Relaxed structures: Pnma PbCl2(101) on I-42d AgAlTe2(110)

2 cells of PbCl2(101) on 2 of AgAlTe2(110), with [010] along [1-10]; the film is strained by +1.9% and −0.9% in the plane and −0.5% along its normal. The learned potential PET-MAD placed the film on the substrate, for up to three pairs of terminations. DFT then relaxed up to 6 Å on each side of the interface, with the rest of the substrate held and the rest of the film rigid, and the same atoms of each slab alone.

The interface (18 Ag, 18 Al, 64 Cl, 32 Pb and 36 Te atoms), relaxed in r2SCAN+rVV10:
168
Lattice="5.355 7.1874 0 -9.6467 7.1874 0 0 0 57.6" pbc="T T F"
Te 0.201 2.845 7.24
Te -1.945 10.032 7.24
Te -4.881 6.291 7.887
Te 2.62 6.29 7.887
Ag -0.341 0.499 8.508
Al 2.142 3.804 8.502
Ag -2.487 7.686 8.508
Al -0.003 10.992 8.502
Ag -0.656 3.458 9.789
Ag -2.802 10.646 9.789
Te -3.523 2.705 9.977
Te -5.669 9.892 9.977
Al -5.912 7.269 10.066
Al 1.588 7.269 10.066
Te -8.35 6.293 10.213
Te -0.849 6.293 10.213
Te -4.636 6.362 12.201
Te 2.865 6.362 12.201
Al 0 0 12.292
Ag -4.823 3.594 12.292
Ag 2.678 3.594 12.292
Al -2.146 7.187 12.292
Te 0.079 2.622 12.383
Te -2.067 9.81 12.383
Te -0.994 6.216 14.442
Te -3.14 13.403 14.442
Al -1.073 3.594 14.533
Ag -5.896 7.187 14.533
Ag 1.605 7.187 14.533
Al -3.219 10.781 14.533
Te -3.563 2.768 14.623
Te -5.709 9.956 14.623
Te 0.187 2.768 16.682
Te -1.959 9.956 16.682
Ag 0 0 16.773
Al -4.823 3.594 16.773
Al 2.678 3.594 16.773
Ag -2.146 7.187 16.773
Te -4.745 6.216 16.864
Te 2.756 6.216 16.864
Te -5.818 9.81 18.923
Te 1.683 9.81 18.923
Ag -1.073 3.594 19.014
Al -5.896 7.187 19.014
Al 1.605 7.187 19.014
Ag -3.219 10.781 19.014
Te -8.386 6.362 19.105
Te -0.886 6.362 19.105
Te -4.603 6.319 21.14
Ag 2.603 3.61 21.214
Te 2.852 6.369 21.183
Al -2.124 7.174 21.266
Te -2.075 9.795 21.347
Ag 0.547 10.726 21.313
Al -4.295 14.355 21.26
Te 0.022 2.608 21.389
Te -3.03 13.388 23.329
Te -0.929 6.201 23.416
Al -1.137 3.588 23.536
Te -5.758 9.919 23.523
Al -3.254 10.763 23.503
Ag -5.671 7.103 23.557
Ag 1.711 7.119 23.62
Te -3.604 2.718 23.692
Ag -2.675 7.327 25.187
Ag 5.254 7.25 25.436
Al -5.084 3.813 25.6
Te -2.157 10.007 25.715
Al -6.937 10.798 25.669
Te 0.171 2.804 25.752
Te 2.799 6.161 26.003
Te -4.994 6.293 26.053
Cl -5.962 9.824 27.449
Cl 1.066 10.086 27.598
Cl -3.083 13.436 27.782
Cl -1.549 6.772 28.249
Pb -1.523 3.982 28.32
Pb 1.217 7.249 28.437
Cl -2.497 10.153 29.407
Pb -4.631 11.872 29.435
Cl -1.43 1.119 29.451
Cl 1.075 4.501 29.466
Cl -5.185 6.555 29.528
Pb -7.471 8.122 29.577
Cl -2.315 4.309 31.094
Pb -3.158 7.869 31.103
Cl 0.504 7.974 31.231
Pb -0.422 11.409 31.247
Cl -5.427 9.564 31.394
Cl -2.839 13.146 31.395
Cl 3.311 5.783 31.869
Cl 0.696 2.208 31.975
Pb 3.244 8.67 32.209
Pb 0.584 5.073 32.332
Cl -5.017 6.396 32.916
Cl -2.308 10.039 32.904
Cl -1.68 6.731 33.607
Cl 0.997 10.325 33.607
Pb -7.247 8.097 34.187
Pb -4.57 11.691 34.187
Cl 2.294 3.784 34.51
Cl 4.971 7.377 34.51
Cl -1.204 3.589 35.047
Cl 1.474 7.183 35.047
Pb -3.512 5.302 35.309
Cl -4.54 8.872 35.296
Pb -0.835 8.896 35.309
Cl -1.863 12.466 35.296
Pb 0.796 4.893 36.939
Cl -7.826 8.518 36.948
Pb 3.473 8.487 36.939
Cl -5.149 12.111 36.948
Cl -1.507 6.609 37.199
Cl 1.17 10.203 37.199
Cl -5.015 6.42 37.736
Cl -2.337 10.014 37.736
Pb -5.12 9.283 38.053
Pb -2.442 12.877 38.053
Cl -1.032 3.466 38.639
Cl 1.645 7.06 38.639
Cl 2.286 3.775 39.386
Cl 4.964 7.369 39.386
Pb -3.28 5.141 39.967
Pb -0.603 8.735 39.967
Cl -3.386 8.015 40.289
Cl -0.709 11.609 40.289
Cl -6.884 7.821 40.827
Cl -4.206 11.415 40.827
Pb 0.454 2.346 41.089
Cl -0.574 5.917 41.075
Pb 3.132 5.94 41.089
Cl 2.104 9.51 41.075
Cl -3.86 5.562 42.727
Pb -4.884 9.125 42.719
Cl -1.182 9.156 42.727
Pb -2.206 12.719 42.719
Cl 2.46 3.653 42.978
Cl 5.137 7.247 42.978
Cl -1.048 3.465 43.516
Cl 1.63 7.058 43.516
Pb -1.153 6.328 43.832
Pb 1.524 9.921 43.832
Cl -6.712 7.698 44.418
Cl -4.034 11.291 44.418
Cl -3.385 8.01 45.126
Cl -0.707 11.604 45.126
Pb 0.666 2.189 45.676
Pb 3.344 5.783 45.676
Cl 0.65 4.999 46.062
Cl 3.328 8.593 46.062
Cl -2.876 4.835 46.533
Cl -0.199 8.429 46.533
Pb -5.105 6.492 46.934
Cl -6.102 10.035 46.892
Pb -2.428 10.085 46.934
Cl -3.425 13.629 46.892
Cl 0.235 2.52 48.516
Cl 2.912 6.114 48.516
Pb -0.934 6.18 48.621
Pb 1.743 9.773 48.621
Cl -3.128 7.816 48.69
Cl -0.451 11.41 48.69
Pb -6.658 10.435 49.437
Pb -3.98 14.028 49.437
Cl -6.618 7.624 49.647
Cl -3.94 11.217 49.647
Cl -2.351 4.445 50.282
Cl 0.326 8.038 50.282

The strained slab of Pnma PbCl2(101) alone (64 Cl and 32 Pb atoms), relaxed in r2SCAN+rVV10:
96
Lattice="5.355 7.1874 0 -9.6467 7.1874 0 0 0 35.84" pbc="T T F"
Cl -6.017 9.966 6.651
Cl -3.34 13.56 6.651
Cl -1.766 6.801 7.282
Cl 0.912 10.395 7.282
Pb -1.739 3.972 7.492
Pb 0.938 7.566 7.492
Cl -5.248 6.602 8.252
Pb -7.446 8.234 8.31
Cl -2.57 10.195 8.252
Pb -4.769 11.828 8.31
Cl 1.038 4.718 8.407
Cl 3.715 8.312 8.407
Cl -2.268 4.381 10.042
Pb -3.277 7.922 10.001
Cl 0.41 7.975 10.042
Pb -0.6 11.516 10.001
Cl -5.499 9.583 10.404
Cl -2.821 13.177 10.404
Cl 0.626 2.229 10.86
Cl 3.304 5.823 10.86
Pb 0.607 5.037 11.253
Pb 3.284 8.631 11.253
Cl -4.989 6.405 11.813
Cl -2.312 9.999 11.813
Cl -1.661 6.719 12.513
Cl 1.016 10.312 12.513
Pb -7.228 8.085 13.094
Pb -4.551 11.678 13.094
Cl 2.313 3.771 13.416
Cl 4.99 7.365 13.416
Cl -1.185 3.577 13.954
Cl 1.493 7.17 13.954
Pb -3.493 5.29 14.216
Cl -4.521 8.86 14.202
Pb -0.816 8.883 14.216
Cl -1.844 12.454 14.202
Pb 0.815 4.881 15.846
Pb 3.493 8.475 15.846
Cl -7.807 8.505 15.855
Cl -5.13 12.099 15.855
Cl -1.488 6.597 16.105
Cl 1.19 10.19 16.105
Cl -4.995 6.408 16.642
Cl -2.318 10.002 16.642
Pb -5.101 9.271 16.959
Pb -2.423 12.865 16.959
Cl -1.013 3.454 17.545
Cl 1.665 7.047 17.545
Cl 2.306 3.763 18.293
Cl 4.983 7.357 18.293
Pb -3.261 5.129 18.873
Pb -0.584 8.723 18.873
Cl -3.367 8.003 19.196
Cl -0.689 11.597 19.196
Cl -6.864 7.809 19.733
Cl -4.187 11.402 19.733
Pb 0.473 2.334 19.995
Cl -0.554 5.904 19.982
Pb 3.151 5.928 19.995
Cl 2.123 9.498 19.982
Cl -3.841 5.55 21.634
Pb -4.865 9.113 21.625
Cl -1.163 9.143 21.634
Pb -2.187 12.706 21.625
Cl 2.479 3.641 21.885
Cl 5.156 7.235 21.885
Cl -1.029 3.452 22.422
Cl 1.649 7.046 22.422
Pb -1.134 6.316 22.739
Pb 1.544 9.909 22.739
Cl -6.693 7.686 23.325
Cl -4.015 11.279 23.325
Cl -3.365 7.998 24.032
Cl -0.688 11.591 24.032
Pb 0.685 2.177 24.583
Pb 3.363 5.771 24.583
Cl 0.669 4.987 24.969
Cl 3.347 8.581 24.969
Cl -2.857 4.823 25.44
Cl -0.18 8.417 25.44
Pb -5.086 6.479 25.841
Cl -6.083 10.023 25.799
Pb -2.409 10.073 25.841
Cl -3.406 13.617 25.799
Cl 0.254 2.508 27.422
Cl 2.932 6.102 27.422
Pb -0.915 6.168 27.527
Pb 1.763 9.761 27.527
Cl -3.109 7.804 27.597
Cl -0.431 11.398 27.597
Pb -6.639 10.423 28.344
Pb -3.961 14.016 28.344
Cl -6.599 7.611 28.554
Cl -3.921 11.205 28.554
Cl -2.332 4.432 29.189
Cl 0.346 8.026 29.189
